Relaxed structures: R-3m Y2C(10-14) on Pmc21 AlInN2(110) [wurtzite (10-10)]

4 cells of Y2C(10-14) on 3 of AlInN2(110), with [3-2-1-1] along [1-11]; the film is strained by +4.0% and −3.8% in the plane and +0.1% along its normal. The learned potential PET-MAD placed the film on the substrate, for up to three pairs of terminations. DFT then relaxed up to 6 Å on each side of the interface, with the rest of the substrate held and the rest of the film rigid, and the same atoms of each slab alone.

The strained slab of R-3m Y2C(10-14) alone (20 C and 40 Y atoms), relaxed in r2SCAN+rVV10:
60
Lattice="5.3682 6.6342 0 -10.7364 6.6342 0 0 0 24" pbc="T T F"
Y -0.277 1.159 6.798
Y -1.619 4.476 6.797
Y -2.961 7.793 6.797
Y -4.303 11.11 6.796
C -2.399 2.208 7.022
Y -4.654 3.205 6.994
C -3.741 5.525 7.022
C 4.311 5.524 7.022
Y -5.997 6.522 6.994
Y 2.056 6.522 6.994
C -5.083 8.842 7.021
Y -7.339 9.839 6.994
Y -2.525 2.126 9.405
C -4.783 3.118 9.411
Y -3.868 5.443 9.404
Y 4.185 5.443 9.405
C -6.125 6.435 9.411
C 1.927 6.435 9.411
Y -5.21 8.76 9.404
C -7.467 9.752 9.411
Y 1.004 4.095 9.51
Y -8.39 7.412 9.51
Y -0.338 7.412 9.51
Y -1.68 10.729 9.509
Y -4.866 3.073 11.9
Y -6.208 6.39 11.9
Y 1.844 6.39 11.9
Y -7.55 9.707 11.9
C 0.956 4.036 12.005
C -8.438 7.353 12.005
C -0.386 7.353 12.005
C -1.728 10.67 12.005
Y 0.06 1.682 12.1
Y -1.282 4.999 12.1
Y -2.624 8.316 12.1
Y -3.966 11.633 12.1
Y 0.926 3.982 14.496
Y -8.468 7.299 14.496
Y -0.416 7.299 14.496
Y -1.758 10.616 14.496
C 0.028 1.651 14.589
Y -2.219 2.643 14.605
C -1.314 4.968 14.589
Y -3.561 5.96 14.605
Y 4.491 5.96 14.605
C -2.656 8.285 14.589
Y -4.903 9.277 14.605
C -3.998 11.602 14.589
Y -0.075 1.571 17.021
C -2.331 2.586 17.006
Y -1.417 4.888 17.021
C -3.673 5.903 17.006
C 4.38 5.903 17.006
Y -2.759 8.205 17.021
C -5.015 9.22 17.006
Y -4.101 11.522 17.021
Y -4.444 3.658 17.254
Y -5.786 6.975 17.254
Y 2.266 6.975 17.254
Y -7.128 10.292 17.254
